Relaxed structures from a DFT study of H at the coincidence interface of Ir(111) with Ti(0001)

They can include metastable forms and reference structures, such as a clean host or a free molecule. Learned potentials proposed many of the starting structures, and made any amorphous part.

A periodic cell (HIr96Ti52), relaxed in r2SCAN with the first 29 atoms held:
149
Lattice="10.8748 0 0 -5.4374 9.4178 0 -5.4374 3.1393 22.3239" pbc="T T T"
Ti -0.002 6.284 19.04
Ti -1.006 3.312 19.089
Ti 2.098 4.224 19.104
Ti -5.723 4.814 19.077
Ti -2.835 5.494 19.104
Ti 3.073 6.9 19.089
Ti -4.778 7.693 19.085
Ti -2.073 8.639 19.089
Ti 0.731 9.132 19.104
Ti -7.268 9.715 19.085
Ti -4.272 10.86 19.085
Ti -1.306 11.481 19.077
Ti -9.289 11.973 19.077
Ir 2.733 3.051 21.202
Ir 5.435 3.144 21.175
Ir -2.685 3.217 21.197
Ir 0.084 3.154 21.236
Ir -4.169 5.532 21.202
Ir -1.327 5.504 21.198
Ir 1.336 5.526 21.198
Ir 3.996 5.493 21.197
Ir -2.755 7.774 21.236
Ir -0.015 7.821 21.198
Ir 2.666 7.923 21.236
Ir -1.316 10.141 21.197
Ir 1.43 10.268 21.202
Ir -5.53 7.881 21.323
Ir -4.059 10.115 21.323
Ir -6.73 10.272 21.323
Ir -0.02 1.564 1.171
Ir 2.699 1.581 1.171
Ir 5.457 1.574 1.17
Ir 8.158 1.556 1.171
Ir -1.403 3.92 1.196
Ir 1.317 3.915 1.195
Ir 4.064 3.91 1.171
Ir 6.784 3.948 1.17
Ir -2.713 6.326 1.195
Ir -0.001 6.284 1.23
Ir 2.745 6.252 1.197
Ir 5.45 6.296 1.171
Ir 1.391 8.61 1.195
Ir 4.094 8.628 1.172
Ir -4.079 8.658 1.171
Ir -1.348 8.678 1.197
Ir 1.355 0.797 3.386
Ir 4.079 0.804 3.393
Ir 6.797 0.786 3.394
Ir 9.51 0.782 3.386
Ir -0.019 3.136 3.392
Ir 2.714 3.144 3.395
Ir 5.436 3.143 3.397
Ir 8.14 3.138 3.393
Ir -1.37 5.499 3.401
Ir 1.361 5.489 3.401
Ir 4.088 5.49 3.394
Ir 6.796 5.502 3.394
Ir 2.733 7.84 3.393
Ir -2.717 7.872 3.392
Ir 0.006 7.859 3.401
Ir 5.444 7.853 3.386
Ir 1.355 2.344 5.604
Ir -1.363 2.362 5.603
Ir 4.08 2.351 5.612
Ir 6.8 2.366 5.612
Ir -2.736 4.725 5.606
Ir -0.009 4.706 5.597
Ir 2.714 4.693 5.607
Ir 5.427 4.713 5.612
Ir -4.091 7.076 5.604
Ir -1.365 7.076 5.597
Ir 1.367 7.066 5.597
Ir 4.075 7.063 5.604
Ir -5.439 9.422 5.601
Ir -2.717 9.422 5.603
Ir 0.016 9.43 5.607
Ir 2.731 9.428 5.604
Ir -0.023 1.574 7.828
Ir 2.735 1.567 7.828
Ir 5.454 1.583 7.829
Ir 8.152 1.591 7.828
Ir 1.345 3.888 7.801
Ir 4.076 3.908 7.829
Ir 6.778 3.938 7.828
Ir -1.394 3.954 7.802
Ir 2.71 6.24 7.802
Ir -2.748 6.314 7.801
Ir -0.002 6.281 7.768
Ir 5.422 6.271 7.828
Ir 1.4 8.645 7.801
Ir 4.088 8.617 7.828
Ir -4.067 8.656 7.828
Ir -1.321 8.652 7.801
Ir 1.294 5.436 9.995
Ir -1.383 5.583 9.994
Ir 0.084 7.829 9.992
Ir -0.086 3.135 10.082
Ir 2.681 3.072 10.124
Ir 5.437 3.143 10.144
Ir -2.736 3.238 10.134
Ir 4.003 5.436 10.133
Ir -4.123 5.563 10.123
Ir 2.766 7.782 10.08
Ir -5.426 7.884 10.124
Ir -2.684 7.929 10.081
Ir -6.775 10.178 10.125
Ir -4.115 10.201 10.125
Ir -1.269 10.174 10.132
Ir 1.439 10.21 10.122
Ti -2.101 2.047 12.225
Ti 1.002 2.975 12.232
Ti 3.855 3.724 12.248
Ti -1.192 4.814 12.228
Ti 1.871 5.981 12.229
Ti 4.721 6.574 12.226
Ti -3.365 7.068 12.232
Ti -0.672 8.047 12.227
Ti 2.374 8.8 12.233
Ti -2.61 10.225 12.224
Ti 0.293 10.893 12.249
Ti -4.136 4.223 12.251
Ti -5.431 9.42 12.29
H 0.003 6.281 12.649
Ti -3.757 2.609 14.501
Ti -0.854 3.304 14.526
Ti 2.096 4.15 14.498
Ti 5.064 4.861 14.502
Ti -2.889 5.537 14.499
Ti 0.004 6.281 14.504
Ti 3.008 7.029 14.527
Ti -2.149 8.511 14.525
Ti 0.801 9.157 14.499
Ti -1.298 11.375 14.5
Ti -4.97 7.741 14.556
Ti -7.122 9.859 14.556
Ti -4.212 10.665 14.556
Ti 0.844 2.979 16.796
Ti 3.761 3.678 16.828
Ti -4.137 4.325 16.828
Ti -1.239 5.032 16.77
Ti 1.702 5.835 16.771
Ti -6.23 6.556 16.828
Ti -3.285 7.203 16.796
Ti -0.466 7.981 16.769
Ti 2.437 8.667 16.796
Ti -2.56 10.167 16.828
Ti 0.372 10.843 16.827
Ti -7.524 11.544 16.829
Ti -5.44 9.422 16.866

A periodic cell (HIr96Ti52), relaxed in r2SCAN with the first 29 atoms held:
149
Lattice="10.8748 0 0 -5.4374 9.4178 0 -5.4374 3.1393 22.3239" pbc="T T T"
Ti -0.002 6.284 19.04
Ti -1.006 3.312 19.089
Ti 2.098 4.224 19.104
Ti -5.723 4.814 19.077
Ti -2.835 5.494 19.104
Ti 3.073 6.9 19.089
Ti -4.778 7.693 19.085
Ti -2.073 8.639 19.089
Ti 0.731 9.132 19.104
Ti -7.268 9.715 19.085
Ti -4.272 10.86 19.085
Ti -1.306 11.481 19.077
Ti -9.289 11.973 19.077
Ir 2.733 3.051 21.202
Ir 5.435 3.144 21.175
Ir -2.685 3.217 21.197
Ir 0.084 3.154 21.236
Ir -4.169 5.532 21.202
Ir -1.327 5.504 21.198
Ir 1.336 5.526 21.198
Ir 3.996 5.493 21.197
Ir -2.755 7.774 21.236
Ir -0.015 7.821 21.198
Ir 2.666 7.923 21.236
Ir -1.316 10.141 21.197
Ir 1.43 10.268 21.202
Ir -5.53 7.881 21.323
Ir -4.059 10.115 21.323
Ir -6.73 10.272 21.323
Ir -0.019 1.562 1.171
Ir 2.699 1.579 1.171
Ir 5.457 1.572 1.17
Ir 8.158 1.554 1.171
Ir -1.403 3.918 1.195
Ir 1.317 3.913 1.195
Ir 4.065 3.908 1.17
Ir 6.785 3.947 1.17
Ir 2.745 6.25 1.197
Ir -2.712 6.324 1.194
Ir -0.001 6.282 1.23
Ir 5.45 6.294 1.171
Ir 1.391 8.609 1.194
Ir 4.095 8.626 1.172
Ir -4.079 8.657 1.171
Ir -1.348 8.676 1.197
Ir 1.355 0.794 3.386
Ir 4.08 0.801 3.392
Ir 6.798 0.783 3.394
Ir 9.51 0.779 3.386
Ir -0.019 3.133 3.39
Ir 2.714 3.141 3.394
Ir 5.436 3.141 3.395
Ir 8.141 3.135 3.391
Ir -1.369 5.496 3.399
Ir 1.361 5.486 3.401
Ir 4.088 5.487 3.393
Ir 6.797 5.499 3.394
Ir 2.733 7.838 3.392
Ir 5.444 7.85 3.386
Ir -2.717 7.869 3.392
Ir 0.006 7.856 3.401
Ir 1.356 2.34 5.604
Ir 4.081 2.348 5.611
Ir -1.362 2.359 5.601
Ir 6.801 2.362 5.609
Ir -2.735 4.721 5.606
Ir -0.008 4.702 5.598
Ir 2.715 4.69 5.607
Ir 5.428 4.709 5.611
Ir -4.09 7.072 5.603
Ir -1.363 7.071 5.596
Ir 1.367 7.061 5.597
Ir 4.076 7.06 5.604
Ir -5.438 9.418 5.601
Ir -2.716 9.418 5.601
Ir 0.017 9.425 5.605
Ir 2.732 9.424 5.604
Ir -0.022 1.57 7.825
Ir 2.737 1.561 7.822
Ir 5.456 1.579 7.821
Ir 8.152 1.587 7.825
Ir -1.393 3.95 7.804
Ir 1.349 3.88 7.804
Ir 4.078 3.904 7.827
Ir 6.776 3.932 7.827
Ir 2.711 6.234 7.805
Ir -2.747 6.308 7.8
Ir 0 6.274 7.769
Ir 5.424 6.267 7.825
Ir -1.32 8.643 7.798
Ir 1.402 8.639 7.8
Ir 4.087 8.613 7.826
Ir -4.067 8.65 7.825
Ir 1.291 5.423 10.002
Ir -1.382 5.582 10
Ir 0.09 7.817 9.997
Ir -0.087 3.127 10.088
Ir 2.689 3.057 10.13
Ir -2.735 3.233 10.116
Ir 4.002 5.433 10.131
Ir -4.122 5.56 10.122
Ir 2.766 7.779 10.083
Ir -5.427 7.877 10.12
Ir -2.685 7.925 10.086
Ir -6.775 10.173 10.121
Ir -4.118 10.192 10.119
Ir -1.266 10.16 10.094
Ir 1.438 10.208 10.128
Ir 5.434 3.138 10.154
Ti -2.089 2.069 12.215
Ti 1.015 2.988 12.23
Ti 3.839 3.805 12.247
Ti -4.128 4.229 12.247
Ti -1.161 4.85 12.244
Ti 1.809 6.02 12.239
Ti 4.702 6.598 12.223
Ti -3.369 7.065 12.239
Ti -0.656 7.998 12.235
Ti 2.389 8.807 12.24
Ti -2.612 10.179 12.187
Ti 0.333 10.887 12.245
Ti -5.439 9.433 12.289
H 4.079 2.016 12.766
Ti -3.738 2.61 14.503
Ti -0.844 3.312 14.526
Ti 2.074 4.191 14.504
Ti 5.073 4.888 14.504
Ti -2.879 5.548 14.5
Ti 0.002 6.292 14.46
Ti 2.997 7.033 14.53
Ti -2.148 8.504 14.523
Ti 0.809 9.144 14.5
Ti -4.974 7.757 14.558
Ti -7.121 9.869 14.554
Ti -4.214 10.66 14.553
Ti -1.314 11.398 14.597
Ti 0.857 2.974 16.793
Ti 3.752 3.715 16.83
Ti -4.139 4.323 16.823
Ti -1.223 5.044 16.77
Ti 1.677 5.854 16.778
Ti -6.234 6.563 16.829
Ti -3.289 7.202 16.798
Ti -0.469 7.972 16.769
Ti 2.443 8.675 16.799
Ti -2.576 10.142 16.827
Ti 0.392 10.838 16.821
Ti -7.516 11.553 16.829
Ti -5.444 9.428 16.871

A periodic cell (HIr96Ti52), relaxed in r2SCAN with the first 29 atoms held:
149
Lattice="10.8748 0 0 -5.4374 9.4178 0 -5.4374 3.1393 22.3239" pbc="T T T"
Ti -0.002 6.284 19.04
Ti -1.006 3.312 19.089
Ti 2.098 4.224 19.104
Ti -5.723 4.814 19.077
Ti -2.835 5.494 19.104
Ti 3.073 6.9 19.089
Ti -4.778 7.693 19.085
Ti -2.073 8.639 19.089
Ti 0.731 9.132 19.104
Ti -7.268 9.715 19.085
Ti -4.272 10.86 19.085
Ti -1.306 11.481 19.077
Ti -9.289 11.973 19.077
Ir 2.733 3.051 21.202
Ir 5.435 3.144 21.175
Ir -2.685 3.217 21.197
Ir 0.084 3.154 21.236
Ir -4.169 5.532 21.202
Ir -1.327 5.504 21.198
Ir 1.336 5.526 21.198
Ir 3.996 5.493 21.197
Ir -2.755 7.774 21.236
Ir -0.015 7.821 21.198
Ir 2.666 7.923 21.236
Ir -1.316 10.141 21.197
Ir 1.43 10.268 21.202
Ir -5.53 7.881 21.323
Ir -4.059 10.115 21.323
Ir -6.73 10.272 21.323
Ir -0.019 1.563 1.171
Ir 2.699 1.579 1.171
Ir 5.457 1.572 1.17
Ir 8.159 1.555 1.171
Ir -1.402 3.919 1.196
Ir 1.318 3.913 1.195
Ir 4.065 3.908 1.17
Ir 6.785 3.946 1.169
Ir -2.712 6.325 1.194
Ir -0.001 6.283 1.23
Ir 2.746 6.25 1.196
Ir 5.451 6.294 1.171
Ir 1.392 8.609 1.194
Ir 4.095 8.627 1.171
Ir -4.079 8.657 1.171
Ir -1.347 8.677 1.197
Ir 1.356 0.794 3.387
Ir 4.08 0.801 3.393
Ir 6.798 0.783 3.395
Ir 9.51 0.779 3.387
Ir -0.018 3.134 3.391
Ir 2.715 3.142 3.394
Ir 5.437 3.141 3.395
Ir 8.142 3.135 3.392
Ir -1.369 5.497 3.399
Ir 1.362 5.487 3.4
Ir 4.089 5.488 3.393
Ir 6.798 5.5 3.392
Ir 2.734 7.838 3.392
Ir -2.716 7.869 3.39
Ir 0.007 7.857 3.401
Ir 5.445 7.85 3.386
Ir 1.357 2.34 5.602
Ir 4.081 2.347 5.609
Ir -1.362 2.359 5.602
Ir 6.801 2.363 5.61
Ir -2.734 4.722 5.603
Ir -0.007 4.704 5.596
Ir 2.716 4.692 5.605
Ir 5.429 4.71 5.61
Ir -4.09 7.072 5.604
Ir -1.362 7.073 5.597
Ir 1.368 7.064 5.597
Ir 4.077 7.062 5.604
Ir -5.437 9.419 5.601
Ir -2.715 9.417 5.602
Ir 0.017 9.425 5.607
Ir 2.732 9.425 5.606
Ir -0.021 1.57 7.826
Ir 2.738 1.559 7.822
Ir 5.456 1.579 7.825
Ir 8.153 1.587 7.826
Ir 1.349 3.882 7.795
Ir 4.079 3.902 7.823
Ir 6.779 3.934 7.824
Ir -1.393 3.951 7.8
Ir 2.711 6.237 7.802
Ir -2.746 6.31 7.8
Ir 0.001 6.277 7.77
Ir 5.422 6.265 7.827
Ir -4.066 8.65 7.827
Ir -1.318 8.645 7.805
Ir 1.401 8.641 7.804
Ir 4.09 8.614 7.828
Ir 1.296 5.427 9.997
Ir -1.38 5.579 9.997
Ir 0.095 7.816 10.011
Ir -0.084 3.131 10.077
Ir 2.687 3.061 10.098
Ir -2.734 3.231 10.118
Ir 4.003 5.434 10.117
Ir -4.121 5.56 10.122
Ir 2.769 7.783 10.09
Ir -5.424 7.878 10.125
Ir -2.683 7.923 10.088
Ir -6.774 10.175 10.126
Ir -4.115 10.195 10.123
Ir -1.266 10.166 10.117
Ir 1.439 10.208 10.12
Ir 5.438 3.14 10.155
Ti -2.082 2.079 12.221
Ti 0.98 2.925 12.222
Ti 3.878 3.717 12.232
Ti -4.121 4.227 12.248
Ti -1.158 4.859 12.242
Ti 1.774 6.076 12.224
Ti 4.692 6.566 12.217
Ti -3.376 7.069 12.24
Ti -0.67 8.022 12.244
Ti 2.389 8.842 12.238
Ti -2.602 10.201 12.209
Ti -5.436 9.406 12.292
Ti 0.291 10.888 12.25
H 2.145 4.295 12.731
Ti -3.758 2.609 14.498
Ti -0.848 3.318 14.529
Ti 5.086 4.862 14.502
Ti -2.881 5.541 14.5
Ti -0.012 6.311 14.471
Ti 2.994 7.059 14.528
Ti -2.152 8.511 14.528
Ti 0.8 9.148 14.499
Ti -1.301 11.378 14.498
Ti 2.079 4.175 14.567
Ti -4.979 7.742 14.556
Ti -7.122 9.878 14.558
Ti -4.214 10.665 14.55
Ti 0.833 2.97 16.799
Ti 3.773 3.68 16.824
Ti -4.13 4.331 16.828
Ti -1.221 5.046 16.771
Ti 1.681 5.87 16.775
Ti -6.243 6.555 16.822
Ti -3.29 7.206 16.796
Ti -0.47 7.977 16.777
Ti 2.441 8.682 16.801
Ti -2.561 10.173 16.826
Ti 0.371 10.846 16.825
Ti -7.525 11.554 16.83
Ti -5.44 9.424 16.866

A periodic cell (HIr96Ti52), relaxed in r2SCAN with the first 29 atoms held:
149
Lattice="10.8748 0 0 -5.4374 9.4178 0 -5.4374 3.1393 22.3239" pbc="T T T"
Ti -0.002 6.284 19.04
Ti -1.006 3.312 19.089
Ti 2.098 4.224 19.104
Ti -5.723 4.814 19.077
Ti -2.835 5.494 19.104
Ti 3.073 6.9 19.089
Ti -4.778 7.693 19.085
Ti -2.073 8.639 19.089
Ti 0.731 9.132 19.104
Ti -7.268 9.715 19.085
Ti -4.272 10.86 19.085
Ti -1.306 11.481 19.077
Ti -9.289 11.973 19.077
Ir 2.733 3.051 21.202
Ir 5.435 3.144 21.175
Ir -2.685 3.217 21.197
Ir 0.084 3.154 21.236
Ir -4.169 5.532 21.202
Ir -1.327 5.504 21.198
Ir 1.336 5.526 21.198
Ir 3.996 5.493 21.197
Ir -2.755 7.774 21.236
Ir -0.015 7.821 21.198
Ir 2.666 7.923 21.236
Ir -1.316 10.141 21.197
Ir 1.43 10.268 21.202
Ir -5.53 7.881 21.323
Ir -4.059 10.115 21.323
Ir -6.73 10.272 21.323
Ir -0.022 1.566 1.171
Ir 2.696 1.582 1.17
Ir 5.454 1.575 1.169
Ir 8.156 1.557 1.171
Ir -1.405 3.921 1.196
Ir 1.315 3.915 1.195
Ir 4.062 3.911 1.17
Ir 6.782 3.95 1.169
Ir -2.715 6.327 1.194
Ir -0.004 6.285 1.23
Ir 2.743 6.252 1.197
Ir 5.448 6.296 1.172
Ir 1.389 8.611 1.194
Ir 4.092 8.629 1.171
Ir -4.082 8.659 1.171
Ir -1.35 8.679 1.196
Ir 1.351 0.799 3.386
Ir 4.076 0.806 3.39
Ir 6.793 0.788 3.392
Ir 9.505 0.785 3.386
Ir -0.023 3.138 3.391
Ir 2.71 3.146 3.394
Ir 5.432 3.144 3.393
Ir 8.136 3.14 3.392
Ir -1.374 5.501 3.401
Ir 1.357 5.491 3.401
Ir 4.084 5.491 3.392
Ir 6.793 5.503 3.393
Ir 2.728 7.842 3.392
Ir -2.721 7.873 3.391
Ir 0.001 7.861 3.4
Ir 5.441 7.855 3.386
Ir 1.35 2.347 5.605
Ir -1.367 2.365 5.603
Ir 4.075 2.353 5.609
Ir 6.795 2.368 5.609
Ir -2.74 4.727 5.606
Ir -0.014 4.709 5.598
Ir 2.709 4.696 5.605
Ir 5.423 4.714 5.609
Ir -4.096 7.078 5.603
Ir -1.37 7.078 5.597
Ir 1.36 7.067 5.597
Ir 4.068 7.066 5.6
Ir -5.444 9.425 5.599
Ir -2.722 9.425 5.599
Ir 0.011 9.432 5.605
Ir 2.725 9.431 5.602
Ir -0.028 1.58 7.826
Ir 2.731 1.571 7.823
Ir 5.449 1.587 7.824
Ir 8.145 1.596 7.824
Ir 1.338 3.892 7.804
Ir 4.071 3.91 7.822
Ir 6.772 3.941 7.825
Ir -1.401 3.959 7.808
Ir 2.7 6.24 7.801
Ir -2.756 6.315 7.801
Ir -0.012 6.283 7.772
Ir 5.414 6.272 7.822
Ir 1.395 8.649 7.797
Ir 4.077 8.622 7.82
Ir -4.074 8.659 7.824
Ir -1.328 8.654 7.801
Ir 1.278 5.437 10.003
Ir -1.398 5.6 10.02
Ir 0.08 7.833 9.986
Ir -0.092 3.137 10.092
Ir 2.678 3.073 10.124
Ir 5.432 3.145 10.147
Ir -2.74 3.235 10.121
Ir 3.994 5.439 10.118
Ir -4.139 5.561 10.126
Ir 2.755 7.786 10.081
Ir -5.446 7.889 10.071
Ir -2.692 7.942 10.078
Ir -6.785 10.182 10.123
Ir -4.122 10.204 10.118
Ir -1.276 10.178 10.12
Ir 1.431 10.214 10.122
Ti -2.099 2.06 12.227
Ti 1.025 2.97 12.233
Ti 3.862 3.725 12.246
Ti -4.117 4.202 12.25
Ti -1.13 4.823 12.243
Ti 1.852 5.984 12.239
Ti 4.711 6.55 12.211
Ti -3.282 6.987 12.209
Ti -0.633 8.005 12.235
Ti 2.375 8.805 12.23
Ti -2.592 10.202 12.218
Ti -5.427 9.442 12.267
Ti 0.289 10.884 12.254
H -4.871 7.752 12.814
Ti -3.751 2.592 14.503
Ti -0.829 3.301 14.533
Ti 2.094 4.157 14.496
Ti 5.071 4.845 14.503
Ti -2.857 5.514 14.501
Ti 0.011 6.277 14.457
Ti 3.001 7.024 14.531
Ti -2.112 8.486 14.534
Ti 0.814 9.137 14.498
Ti -1.297 11.376 14.5
Ti -4.941 7.75 14.641
Ti -7.106 9.856 14.55
Ti -4.204 10.67 14.557
Ti 0.857 2.973 16.802
Ti 3.761 3.675 16.827
Ti -4.132 4.328 16.825
Ti -1.215 5.036 16.775
Ti 1.687 5.841 16.773
Ti -6.246 6.536 16.828
Ti -3.255 7.191 16.805
Ti -0.448 7.958 16.774
Ti 2.454 8.672 16.796
Ti -2.559 10.147 16.824
Ti 0.371 10.835 16.825
Ti -7.52 11.545 16.828
Ti -5.445 9.445 16.872

A periodic cell (HIr96Ti52), relaxed in r2SCAN with the first 29 atoms held:
149
Lattice="10.8748 0 0 -5.4374 9.4178 0 -5.4374 3.1393 22.3239" pbc="T T T"
Ti -0.002 6.284 19.04
Ti -1.006 3.312 19.089
Ti 2.098 4.224 19.104
Ti -5.723 4.814 19.077
Ti -2.835 5.494 19.104
Ti 3.073 6.9 19.089
Ti -4.778 7.693 19.085
Ti -2.073 8.639 19.089
Ti 0.731 9.132 19.104
Ti -7.268 9.715 19.085
Ti -4.272 10.86 19.085
Ti -1.306 11.481 19.077
Ti -9.289 11.973 19.077
Ir 2.733 3.051 21.202
Ir 5.435 3.144 21.175
Ir -2.685 3.217 21.197
Ir 0.084 3.154 21.236
Ir -4.169 5.532 21.202
Ir -1.327 5.504 21.198
Ir 1.336 5.526 21.198
Ir 3.996 5.493 21.197
Ir -2.755 7.774 21.236
Ir -0.015 7.821 21.198
Ir 2.666 7.923 21.236
Ir -1.316 10.141 21.197
Ir 1.43 10.268 21.202
Ir -5.53 7.881 21.323
Ir -4.059 10.115 21.323
Ir -6.73 10.272 21.323
Ir -0.016 1.566 1.171
Ir 2.702 1.583 1.171
Ir 5.46 1.575 1.17
Ir 8.161 1.558 1.172
Ir -1.4 3.922 1.196
Ir 1.32 3.917 1.194
Ir 4.068 3.912 1.17
Ir 6.787 3.95 1.17
Ir -2.71 6.328 1.194
Ir 0.002 6.286 1.23
Ir 2.749 6.254 1.196
Ir 5.454 6.298 1.17
Ir 1.395 8.612 1.195
Ir 4.097 8.63 1.171
Ir -4.075 8.661 1.17
Ir -1.345 8.68 1.196
Ir 1.361 0.799 3.385
Ir 4.085 0.806 3.393
Ir 6.802 0.788 3.395
Ir 9.515 0.785 3.387
Ir -0.014 3.139 3.389
Ir 2.719 3.147 3.393
Ir 5.441 3.146 3.396
Ir 8.146 3.14 3.392
Ir -1.365 5.503 3.4
Ir 1.367 5.493 3.4
Ir 4.094 5.493 3.391
Ir 6.802 5.505 3.393
Ir 2.739 7.844 3.392
Ir -2.712 7.875 3.391
Ir 0.011 7.863 3.401
Ir 5.45 7.856 3.384
Ir 1.363 2.347 5.601
Ir -1.356 2.366 5.601
Ir 4.087 2.355 5.611
Ir 6.806 2.37 5.611
Ir -2.73 4.73 5.603
Ir -0.001 4.713 5.593
Ir 2.723 4.698 5.603
Ir 5.436 4.717 5.611
Ir -4.084 7.08 5.605
Ir -1.357 7.081 5.596
Ir 1.376 7.071 5.596
Ir 4.084 7.067 5.603
Ir -5.431 9.425 5.599
Ir -2.71 9.425 5.604
Ir 0.023 9.433 5.607
Ir 2.739 9.432 5.605
Ir -0.014 1.578 7.823
Ir 2.745 1.572 7.826
Ir 5.464 1.589 7.828
Ir 8.16 1.599 7.825
Ir 1.356 3.895 7.791
Ir 4.088 3.912 7.824
Ir 6.79 3.941 7.828
Ir -1.384 3.962 7.793
Ir 2.72 6.245 7.8
Ir -2.737 6.318 7.803
Ir 0.009 6.292 7.766
Ir 5.432 6.274 7.828
Ir 4.097 8.626 7.829
Ir -4.059 8.66 7.828
Ir -1.311 8.657 7.804
Ir 1.411 8.654 7.802
Ir -0.06 3.148 10.038
Ir 1.308 5.444 9.984
Ir -1.366 5.599 10.002
Ir 0.103 7.836 10.003
Ir 2.692 3.078 10.127
Ir -2.718 3.247 10.124
Ir 4.015 5.44 10.119
Ir -4.112 5.567 10.126
Ir 2.781 7.784 10.076
Ir -5.416 7.888 10.131
Ir -2.68 7.934 10.086
Ir -6.766 10.186 10.127
Ir -4.109 10.205 10.121
Ir -1.266 10.178 10.119
Ir 1.448 10.225 10.134
Ir 5.444 3.146 10.15
Ti -2.185 2.019 12.21
Ti 1 2.971 12.217
Ti -4.166 4.223 12.25
Ti -1.221 4.864 12.249
Ti 1.811 5.973 12.236
Ti 4.684 6.572 12.226
Ti -3.386 7.069 12.233
Ti -0.676 7.986 12.235
Ti 2.329 8.768 12.233
Ti -2.617 10.203 12.215
Ti 3.839 3.725 12.255
Ti -5.459 9.413 12.288
Ti 0.26 10.873 12.252
H -0.794 3.164 12.782
Ti -3.79 2.593 14.501
Ti 2.069 4.14 14.5
Ti 5.043 4.858 14.507
Ti -2.908 5.556 14.508
Ti -0.008 6.28 14.461
Ti 2.979 7.019 14.526
Ti -2.157 8.494 14.526
Ti 0.781 9.14 14.499
Ti -1.321 11.368 14.503
Ti -0.88 3.276 14.607
Ti -4.986 7.734 14.553
Ti -7.157 9.839 14.558
Ti -4.209 10.648 14.559
Ti 0.861 2.965 16.803
Ti 3.752 3.676 16.828
Ti -4.136 4.318 16.822
Ti -1.235 5.056 16.77
Ti 1.679 5.83 16.77
Ti -6.243 6.556 16.827
Ti -3.302 7.207 16.802
Ti -0.473 7.958 16.772
Ti 2.428 8.655 16.799
Ti -2.563 10.153 16.83
Ti 0.359 10.836 16.828
Ti -7.561 11.518 16.839
Ti -5.452 9.429 16.863
